Relaxed structures: bilayer GeI2

The layers stand free in vacuum.

One layer alone (GeI2), relaxed in r2SCAN+rVV10:
3
Lattice="4.2241 0 0 -2.112 3.6582 0 0 0 25.92" pbc="T T F"
I 2.112 1.219 14.668
Ge 0 0 16.417
I 0 2.439 18.165
